Relaxed structures from a DFT study of a free-standing 2.34 nm thick (110) film of Ta (Im-3m); 10 atomic layers

They can include metastable forms, forms that only their symmetry keeps from distorting, and reference structures, such as a clean host or a free molecule. Many lattices were held, and may come from another functional.

A film (10 Ta atoms), relaxed in PBEsol:
10
Lattice="2.8655 0 0 -0.9551 2.7016 0 0 0 36.1" pbc="T T F"
Ta 0.955 1.351 7.809
Ta 0 0 10.001
Ta 0.955 1.351 12.305
Ta 0 0 14.602
Ta 0.955 1.351 16.9
Ta 0 0 19.2
Ta 0.955 1.351 21.498
Ta 0 0 23.795
Ta 0.955 1.351 26.099
Ta 0 0 28.291

A film (10 Ta atoms), relaxed in r2SCAN:
10
Lattice="2.8655 0 0 -0.9551 2.7016 0 0 0 36.1" pbc="T T F"
Ta 0.955 1.351 7.629
Ta 0 0 9.86
Ta 0.955 1.351 12.203
Ta 0 0 14.538
Ta 0.955 1.351 16.881
Ta 0 0 19.219
Ta 0.955 1.351 21.562
Ta 0 0 23.897
Ta 0.955 1.351 26.24
Ta 0 0 28.471
